Relaxed structures: Im-3m Ta(110) on P213 CoSi(100)

15 cells of Ta(110) on 6 of CoSi(100), with [1-1-5] along [010]; the film is strained by +2.9% and −3.0% in the plane and +0.0% along its normal. The learned potential PET-MAD placed the film on the substrate, for up to three pairs of terminations. DFT then relaxed up to 6 Å on each side of the interface, with the rest of the substrate held and the rest of the film rigid, and the same atoms of each slab alone.

The interface (Co72Si72Ta75), relaxed in r2SCAN+rVV10:
219
Lattice="-8.7518 0 0 -4.3759 -13.1276 0 0 0 36" pbc="T T F"
Si -10.457 -10.566 6.549
Si -6.081 -10.566 6.549
Si -10.457 -6.19 6.549
Si -6.081 -6.19 6.549
Si -6.081 -1.814 6.549
Si -1.705 -1.814 6.549
Co -8.278 -11.371 6.615
Co -3.902 -11.371 6.615
Co -8.278 -6.995 6.615
Co -3.902 -6.995 6.615
Co -8.278 -2.619 6.615
Co -3.902 -2.619 6.615
Si -8.334 -9.187 7.192
Si -3.958 -9.187 7.192
Si -8.334 -4.811 7.192
Si -3.958 -4.811 7.192
Si -8.334 -0.435 7.192
Si -3.958 -0.435 7.192
Co -10.483 -12.71 7.425
Co -6.108 -12.71 7.425
Co -10.483 -8.334 7.425
Co -6.108 -8.334 7.425
Co -6.108 -3.958 7.425
Co -1.732 -3.958 7.425
Si -9.16 -11.355 8.691
Si -4.784 -11.355 8.691
Co -11.389 -10.477 8.704
Co -7.013 -10.477 8.704
Si -9.16 -6.979 8.691
Si -4.784 -6.979 8.691
Co -7.013 -6.101 8.704
Co -2.637 -6.101 8.704
Si -9.16 -2.603 8.691
Si -4.784 -2.603 8.691
Co -7.013 -1.725 8.704
Co -2.637 -1.725 8.704
Si -11.359 -12.722 9.505
Si -6.983 -12.722 9.505
Si -11.359 -8.346 9.505
Si -6.983 -8.346 9.505
Si -6.983 -3.97 9.505
Si -2.607 -3.97 9.505
Co -9.212 -9.226 9.585
Co -4.836 -9.226 9.585
Co -9.212 -4.85 9.585
Co -4.836 -4.85 9.585
Co -4.836 -0.474 9.585
Co -0.46 -0.474 9.585
Co -8.296 -11.406 10.837
Co -3.921 -11.406 10.837
Co -8.296 -7.03 10.837
Co -3.921 -7.03 10.837
Co -8.296 -2.654 10.837
Co -3.921 -2.654 10.837
Si -10.532 -10.536 10.878
Si -6.156 -10.536 10.878
Si -10.532 -6.161 10.878
Si -6.156 -6.161 10.878
Si -6.156 -1.785 10.878
Si -1.78 -1.785 10.878
Co -10.484 -12.672 11.738
Co -6.108 -12.672 11.738
Si -8.342 -9.162 11.692
Si -3.966 -9.162 11.692
Co -10.484 -8.296 11.738
Co -6.108 -8.296 11.738
Si -8.342 -4.786 11.692
Si -3.966 -4.786 11.692
Co -6.108 -3.92 11.738
Co -1.732 -3.92 11.738
Si -8.342 -0.41 11.692
Si -3.966 -0.41 11.692
Co -11.395 -10.484 13.014
Co -7.019 -10.484 13.014
Co -7.019 -6.108 13.014
Co -2.644 -6.108 13.014
Co -7.019 -1.732 13.014
Co -2.644 -1.732 13.014
Si -9.162 -11.35 13.06
Si -4.786 -11.35 13.06
Si -9.162 -6.974 13.06
Si -4.786 -6.974 13.06
Si -9.162 -2.598 13.06
Si -4.786 -2.598 13.06
Si -11.361 -12.725 13.866
Si -6.981 -12.732 13.883
Co -9.211 -9.212 13.921
Co -4.838 -9.22 13.915
Si -11.348 -8.346 13.864
Si -6.981 -8.347 13.858
Co -9.2 -4.829 13.914
Co -4.834 -4.825 13.922
Si -6.968 -3.956 13.88
Si -2.594 -3.956 13.877
Co -4.836 -0.473 13.927
Co -0.476 -0.468 13.936
Co -8.289 -11.425 15.202
Co -3.93 -11.41 15.199
Si -10.539 -10.519 15.242
Co -8.289 -7.037 15.188
Co -3.913 -7.042 15.176
Si -10.503 -6.17 15.23
Si -6.145 -6.149 15.244
Co -8.283 -2.658 15.223
Co -3.917 -2.646 15.22
Si -6.154 -10.551 15.268
Si -6.147 -1.793 15.303
Si -1.786 -1.773 15.32
Co -10.512 -12.671 16.04
Si -3.988 -9.166 16.033
Co -6.129 -8.301 16.047
Si -8.321 -4.806 16.026
Si -3.948 -4.775 16.035
Si -8.334 -9.172 16.056
Co -10.468 -8.303 16.118
Co -1.704 -3.908 16.094
Si -4.003 -0.461 16.101
Si -8.349 -0.438 16.063
Co -6.141 -12.695 16.153
Co -6.074 -3.923 16.16
Co -2.686 -6.15 17.29
Si -9.21 -11.337 17.408
Co -7.067 -10.517 17.413
Co -11.433 -10.375 17.389
Co -7.015 -6.112 17.385
Si -4.813 -6.992 17.454
Co -7.06 -1.774 17.461
Si -4.865 -11.347 17.564
Si -9.23 -7.085 17.592
Co -2.695 -1.766 17.562
Si -9.176 -2.637 17.665
Si -4.831 -2.627 17.787
Si -11.439 -12.504 18.081
Co -9.242 -4.99 18.132
Co -4.936 -9.22 18.184
Si -6.983 -8.255 18.152
Si -2.536 -4.039 18.18
Co -5.045 -0.383 18.232
Si -7.193 -12.716 18.255
Co -9.172 -9.235 18.315
Si -2.784 -8.253 18.272
Co -4.774 -4.881 18.262
Si -7.101 -4.04 18.252
Co -0.419 -0.36 18.256
Ta -2.471 -6.009 20.044
Ta -9.434 -11.353 20.113
Ta -3.749 -10.449 20.132
Ta -8.087 -6.879 20.121
Ta -4.793 -7.76 20.239
Ta -6.383 -2.516 20.216
Ta -1.09 -1.646 20.245
Ta -7.102 -9.595 20.29
Ta -8.858 -4.188 20.346
Ta -6.034 -12.115 20.401
Ta -5.807 -5.162 20.393
Ta -3.477 -3.421 20.408
Ta -4.023 -0.767 20.376
Ta -7.401 -0.063 20.435
Ta -10.28 -8.659 20.462
Ta -7.808 -11.698 22.622
Ta -11.01 -10.85 22.6
Ta -5.445 -9.962 22.605
Ta -3.172 -8.228 22.636
Ta -6.408 -7.344 22.595
Ta -9.599 -6.453 22.564
Ta -4.036 -5.632 22.602
Ta -8.111 -2.112 22.604
Ta -4.593 -12.611 22.696
Ta -8.67 -9.09 22.652
Ta -7.274 -4.734 22.689
Ta -1.74 -3.844 22.662
Ta -4.921 -2.985 22.689
Ta -2.561 -1.211 22.698
Ta -5.749 -0.338 22.678
Ta -11.76 -13.039 24.959
Ta -6.217 -12.164 24.959
Ta -9.426 -11.289 24.959
Ta -3.883 -10.413 24.959
Ta -7.092 -9.538 24.959
Ta -10.301 -8.663 24.959
Ta -4.758 -7.788 24.959
Ta -7.967 -6.913 24.959
Ta -2.425 -6.037 24.959
Ta -5.633 -5.162 24.959
Ta -8.842 -4.287 24.959
Ta -3.3 -3.412 24.959
Ta -6.509 -2.537 24.959
Ta -0.966 -1.662 24.959
Ta -4.175 -0.786 24.959
Ta -4.612 -12.597 27.32
Ta -7.821 -11.722 27.32
Ta -11.03 -10.847 27.32
Ta -5.487 -9.972 27.32
Ta -8.696 -9.097 27.32
Ta -3.154 -8.222 27.32
Ta -6.363 -7.346 27.32
Ta -9.572 -6.471 27.32
Ta -4.029 -5.596 27.32
Ta -7.238 -4.721 27.32
Ta -1.695 -3.846 27.32
Ta -4.904 -2.97 27.32
Ta -8.113 -2.095 27.32
Ta -2.57 -1.22 27.32
Ta -5.779 -0.345 27.32
Ta -11.761 -13.033 29.524
Ta -6.218 -12.158 29.524
Ta -9.427 -11.283 29.524
Ta -3.885 -10.408 29.524
Ta -7.094 -9.533 29.524
Ta -10.303 -8.657 29.524
Ta -4.76 -7.782 29.524
Ta -7.969 -6.907 29.524
Ta -2.426 -6.032 29.524
Ta -5.635 -5.157 29.524
Ta -8.844 -4.281 29.524
Ta -3.301 -3.406 29.524
Ta -6.51 -2.531 29.524
Ta -0.967 -1.656 29.524
Ta -4.176 -0.781 29.524

The strained slab of Im-3m Ta(110) alone (Ta75), relaxed in r2SCAN+rVV10:
75
Lattice="-8.7518 0 0 -4.3759 -13.1276 0 0 0 22.4" pbc="T T F"
Ta -11.81 -13.068 6.622
Ta -6.268 -12.192 6.622
Ta -9.477 -11.317 6.622
Ta -3.933 -10.442 6.622
Ta -7.143 -9.567 6.622
Ta -10.351 -8.691 6.622
Ta -4.808 -7.816 6.622
Ta -8.017 -6.941 6.622
Ta -2.475 -6.066 6.622
Ta -5.684 -5.191 6.622
Ta -8.892 -4.316 6.622
Ta -3.35 -3.441 6.622
Ta -6.559 -2.565 6.622
Ta -1.016 -1.69 6.622
Ta -4.226 -0.815 6.622
Ta -4.663 -12.631 8.856
Ta -7.872 -11.756 8.856
Ta -11.081 -10.88 8.856
Ta -5.538 -10.005 8.856
Ta -8.747 -9.13 8.856
Ta -3.204 -8.255 8.856
Ta -6.413 -7.38 8.856
Ta -9.622 -6.504 8.856
Ta -4.079 -5.63 8.856
Ta -7.288 -4.754 8.856
Ta -1.746 -3.879 8.856
Ta -4.955 -3.004 8.856
Ta -8.164 -2.129 8.856
Ta -2.621 -1.254 8.856
Ta -5.83 -0.378 8.856
Ta -11.81 -13.071 11.201
Ta -6.267 -12.196 11.201
Ta -9.476 -11.32 11.201
Ta -3.934 -10.445 11.201
Ta -7.142 -9.57 11.201
Ta -10.351 -8.695 11.201
Ta -4.809 -7.82 11.201
Ta -8.018 -6.945 11.201
Ta -2.475 -6.069 11.201
Ta -5.684 -5.194 11.201
Ta -8.893 -4.319 11.201
Ta -3.35 -3.444 11.201
Ta -6.559 -2.569 11.201
Ta -1.016 -1.694 11.201
Ta -4.225 -0.818 11.201
Ta -4.663 -12.629 13.562
Ta -7.872 -11.754 13.562
Ta -11.081 -10.879 13.562
Ta -5.538 -10.004 13.562
Ta -8.747 -9.129 13.562
Ta -3.204 -8.254 13.562
Ta -6.413 -7.378 13.562
Ta -9.622 -6.503 13.562
Ta -4.079 -5.628 13.562
Ta -7.288 -4.753 13.562
Ta -1.745 -3.878 13.562
Ta -4.954 -3.002 13.562
Ta -8.163 -2.127 13.562
Ta -2.62 -1.252 13.562
Ta -5.829 -0.377 13.562
Ta -11.812 -13.065 15.766
Ta -6.269 -12.19 15.766
Ta -9.478 -11.315 15.766
Ta -3.935 -10.44 15.766
Ta -7.144 -9.565 15.766
Ta -10.353 -8.689 15.766
Ta -4.81 -7.814 15.766
Ta -8.019 -6.939 15.766
Ta -2.476 -6.064 15.766
Ta -5.685 -5.189 15.766
Ta -8.894 -4.313 15.766
Ta -3.352 -3.438 15.766
Ta -6.56 -2.563 15.766
Ta -1.018 -1.688 15.766
Ta -4.227 -0.813 15.766
